Relaxed surfaces of Ag7Ga6Te13 (C2)

Miller indices refer to the conventional cell with roughly a = 13.7 Å, b = 6.4 Å, c = 18.3 Å, beta = 92.4°. A slab's termination, or an adsorbate's site, needn't be the most stable one. Unless it was free, the lattice is the bulk crystal's, which may come from another functional.

A (001) slab with CO2H added as an adsorbate (14 Ag, 1 C, 12 Ga, 1 H, 2 O and 26 Te atoms), relaxed in RPBE with the first 27 atoms held:
56
Lattice="6.5043 0 0 0 14.0588 0 0 0 33.214" pbc="T T F"
Te 2.084 2.288 6.451
Te 4.68 8.604 6.789
Ag 0.027 0.696 6.945
Ag 3.563 10.829 7.82
Ag 0.389 4.003 7.858
Te 1.697 6.534 8.186
Te 4.673 13.395 8.305
Ga 3.074 1.544 8.786
Ga 6.291 8.367 8.844
Te 1.313 10.59 9.504
Te 4.7 3.622 9.585
Ga 3.198 5.783 10.298
Ga 6.42 12.761 10.313
Te 1.537 0.793 10.911
Te 4.849 7.767 11.057
Ag 3.117 9.961 11.618
Ag 6.402 2.969 11.756
Te 1.69 5.078 12.459
Te 4.906 12.079 12.459
Ag 3.2 0.186 13.144
Ag 6.492 7.195 13.306
Te 4.807 2.373 14.032
Te 1.59 9.43 14.003
Ga 3.187 4.46 14.626
Ga 6.428 11.475 14.626
Te 1.427 13.629 15.304
Te 4.679 6.583 15.41
Ga 6.438 1.693 16.085
Ga 3.183 8.737 16.08
Te 1.557 3.774 16.684
Te 4.827 10.797 16.702
Ag 3.214 13.023 17.437
Ag 6.452 5.957 17.563
Te 1.664 8.121 18.246
Te 4.941 1.08 18.259
Ag 3.151 3.192 18.969
Ag 6.394 10.229 19.031
Te 1.551 12.454 19.696
Te 4.793 5.371 19.809
Ga 6.447 0.438 20.429
Ga 3.154 7.432 20.399
Te 1.436 2.58 21.149
Te 4.591 9.625 21.154
Ga 3.16 11.87 21.75
Ga 6.304 4.631 21.948
Te 1.436 6.812 22.419
Te 4.904 13.749 22.515
Ag 3.623 2.218 22.887
Ag 0.266 9.334 22.875
Ag 3.288 5.503 23.834
Te 1.643 11.447 23.987
Te 5.343 3.904 24.295
H 4.346 11.819 24.915
C 3.168 10.325 25.222
O 4.339 10.981 25.421
O 2.933 9.258 25.716

A (001) slab (14 Ag, 12 Ga and 26 Te atoms), relaxed in RPBE with the first 27 atoms held:
52
Lattice="6.5043 0 0 0 14.0588 0 0 0 33.214" pbc="T T F"
Te 2.084 2.288 6.451
Te 4.68 8.604 6.789
Ag 0.027 0.696 6.945
Ag 3.563 10.829 7.82
Ag 0.389 4.003 7.858
Te 1.697 6.534 8.186
Te 4.673 13.395 8.305
Ga 3.074 1.544 8.786
Ga 6.291 8.367 8.844
Te 1.313 10.59 9.504
Te 4.7 3.622 9.585
Ga 3.198 5.783 10.298
Ga 6.42 12.761 10.313
Te 1.537 0.793 10.911
Te 4.849 7.767 11.057
Ag 3.117 9.961 11.618
Ag 6.402 2.969 11.756
Te 1.69 5.078 12.459
Te 4.906 12.079 12.459
Ag 3.2 0.186 13.144
Ag 6.492 7.195 13.306
Te 4.807 2.373 14.032
Te 1.59 9.43 14.003
Ga 3.187 4.46 14.626
Ga 6.428 11.475 14.626
Te 1.427 13.629 15.304
Te 4.679 6.583 15.41
Ga 6.435 1.69 16.091
Ga 3.174 8.736 16.09
Te 1.555 3.775 16.683
Te 4.843 10.779 16.712
Ag 3.237 13.009 17.413
Ag 6.45 5.957 17.572
Te 4.94 1.07 18.257
Te 1.65 8.126 18.253
Ag 3.145 3.175 18.963
Ag 6.367 10.241 19.103
Te 1.592 12.438 19.661
Te 4.783 5.352 19.8
Ga 6.446 0.363 20.423
Ga 3.164 7.443 20.401
Te 1.442 2.525 21.131
Te 4.557 9.615 21.209
Ga 6.32 4.601 21.926
Ga 3.033 11.843 21.878
Te 1.411 6.811 22.401
Te 4.944 13.674 22.531
Ag 3.639 2.141 22.854
Ag 0.305 9.377 22.89
Ag 3.273 5.461 23.765
Te 1.425 11.596 23.931
Te 5.325 3.864 24.26

A (001) slab with CO2H added as an adsorbate (14 Ag, 1 C, 12 Ga, 1 H, 2 O and 26 Te atoms), relaxed in RPBE with the first 27 atoms held:
56
Lattice="6.5043 0 0 0 14.0588 0 0 0 33.214" pbc="T T F"
Te 2.084 2.288 6.451
Te 4.68 8.604 6.789
Ag 0.027 0.696 6.945
Ag 3.563 10.829 7.82
Ag 0.389 4.003 7.858
Te 1.697 6.534 8.186
Te 4.673 13.395 8.305
Ga 3.074 1.544 8.786
Ga 6.291 8.367 8.844
Te 1.313 10.59 9.504
Te 4.7 3.622 9.585
Ga 3.198 5.783 10.298
Ga 6.42 12.761 10.313
Te 1.537 0.793 10.911
Te 4.849 7.767 11.057
Ag 3.117 9.961 11.618
Ag 6.402 2.969 11.756
Te 1.69 5.078 12.459
Te 4.906 12.079 12.459
Ag 3.2 0.186 13.144
Ag 6.492 7.195 13.306
Te 4.807 2.373 14.032
Te 1.59 9.43 14.003
Ga 3.187 4.46 14.626
Ga 6.428 11.475 14.626
Te 1.427 13.629 15.304
Te 4.679 6.583 15.41
Ga 6.443 1.696 16.082
Ga 3.177 8.735 16.085
Te 1.561 3.773 16.689
Te 4.843 10.78 16.709
Ag 3.255 13.022 17.398
Ag 6.447 5.953 17.563
Te 4.942 1.091 18.253
Te 1.65 8.119 18.251
Ag 3.136 3.188 18.99
Ag 6.389 10.244 19.078
Te 1.588 12.465 19.653
Te 4.796 5.358 19.817
Ga 6.455 0.413 20.401
Ga 3.147 7.423 20.396
Te 1.458 2.537 21.179
Te 4.539 9.622 21.168
Ga 3.102 11.872 21.779
Ga 6.315 4.607 21.957
Te 1.421 6.822 22.425
Te 5.015 13.628 22.525
Ag 3.685 2.094 22.886
Ag 0.237 9.359 22.852
Ag 3.286 5.496 23.81
Te 1.422 11.587 23.912
Te 5.32 3.875 24.288
O 3.085 10.74 24.956
C 2.702 10.207 26.114
O 1.559 10.148 26.544
H 3.581 9.806 26.66

A (001) slab with CO2H added as an adsorbate (14 Ag, 1 C, 12 Ga, 1 H, 2 O and 26 Te atoms), relaxed in RPBE with the first 27 atoms held:
56
Lattice="6.5043 0 0 0 14.0588 0 0 0 33.214" pbc="T T F"
Te 2.084 2.288 6.451
Te 4.68 8.604 6.789
Ag 0.027 0.696 6.945
Ag 3.563 10.829 7.82
Ag 0.389 4.003 7.858
Te 1.697 6.534 8.186
Te 4.673 13.395 8.305
Ga 3.074 1.544 8.786
Ga 6.291 8.367 8.844
Te 1.313 10.59 9.504
Te 4.7 3.622 9.585
Ga 3.198 5.783 10.298
Ga 6.42 12.761 10.313
Te 1.537 0.793 10.911
Te 4.849 7.767 11.057
Ag 3.117 9.961 11.618
Ag 6.402 2.969 11.756
Te 1.69 5.078 12.459
Te 4.906 12.079 12.459
Ag 3.2 0.186 13.144
Ag 6.492 7.195 13.306
Te 4.807 2.373 14.032
Te 1.59 9.43 14.003
Ga 3.187 4.46 14.626
Ga 6.428 11.475 14.626
Te 1.427 13.629 15.304
Te 4.679 6.583 15.41
Ga 6.438 1.693 16.079
Ga 3.186 8.74 16.079
Te 1.554 3.776 16.678
Te 4.83 10.796 16.714
Ag 3.197 13.013 17.454
Ag 6.461 5.966 17.558
Te 4.935 1.077 18.241
Te 1.672 8.125 18.251
Ag 3.153 3.19 18.952
Ag 6.404 10.232 19.051
Te 1.545 12.462 19.722
Te 4.799 5.36 19.795
Ga 6.424 0.454 20.422
Ga 3.158 7.409 20.395
Te 1.441 2.576 21.129
Te 4.568 9.627 21.191
Ga 3.183 11.945 21.766
Ga 6.308 4.607 21.932
Te 1.419 6.798 22.392
Te 4.939 13.779 22.523
Ag 0.267 9.401 22.845
Ag 3.625 2.214 22.87
Ag 3.266 5.446 23.766
Te 2.283 10.817 24.04
Te 5.347 3.904 24.287
O 1.419 12.548 24.894
C 0.621 12.246 25.919
O 0.361 11.126 26.332
H 0.208 13.174 26.365

A (001) slab with CO2H added as an adsorbate (14 Ag, 1 C, 12 Ga, 1 H, 2 O and 26 Te atoms), relaxed in RPBE with the first 27 atoms held:
56
Lattice="6.5043 0 0 0 14.0588 0 0 0 33.214" pbc="T T F"
Te 2.084 2.288 6.451
Te 4.68 8.604 6.789
Ag 0.027 0.696 6.945
Ag 3.563 10.829 7.82
Ag 0.389 4.003 7.858
Te 1.697 6.534 8.186
Te 4.673 13.395 8.305
Ga 3.074 1.544 8.786
Ga 6.291 8.367 8.844
Te 1.313 10.59 9.504
Te 4.7 3.622 9.585
Ga 3.198 5.783 10.298
Ga 6.42 12.761 10.313
Te 1.537 0.793 10.911
Te 4.849 7.767 11.057
Ag 3.117 9.961 11.618
Ag 6.402 2.969 11.756
Te 1.69 5.078 12.459
Te 4.906 12.079 12.459
Ag 3.2 0.186 13.144
Ag 6.492 7.195 13.306
Te 4.807 2.373 14.032
Te 1.59 9.43 14.003
Ga 3.187 4.46 14.626
Ga 6.428 11.475 14.626
Te 1.427 13.629 15.304
Te 4.679 6.583 15.41
Ga 6.435 1.696 16.063
Ga 3.193 8.735 16.085
Te 1.533 3.785 16.655
Te 4.839 10.807 16.756
Ag 6.44 5.96 17.544
Ag 3.15 13.009 17.493
Te 4.876 1.115 18.18
Te 1.704 8.058 18.261
Ag 0.268 10.398 18.848
Ag 3.084 3.195 18.936
Te 4.83 5.272 19.771
Te 1.565 12.65 19.896
Ga 6.318 0.565 20.366
Ga 3.191 7.257 20.414
Te 1.443 2.587 21.139
Te 4.462 9.609 21.078
Ga 6.311 4.556 21.938
Ag 0.476 9.445 22.179
Te 1.418 6.714 22.354
Ga 2.713 12.784 22.352
Te 4.953 0.035 22.573
Ag 3.549 2.441 23.103
Te 2.903 10.288 23.305
Ag 3.284 5.449 23.766
O 1.478 13.226 23.795
Te 5.448 4.082 24.375
C 1.61 0.008 24.803
O 2.461 0.881 24.967
H 0.81 13.908 25.559
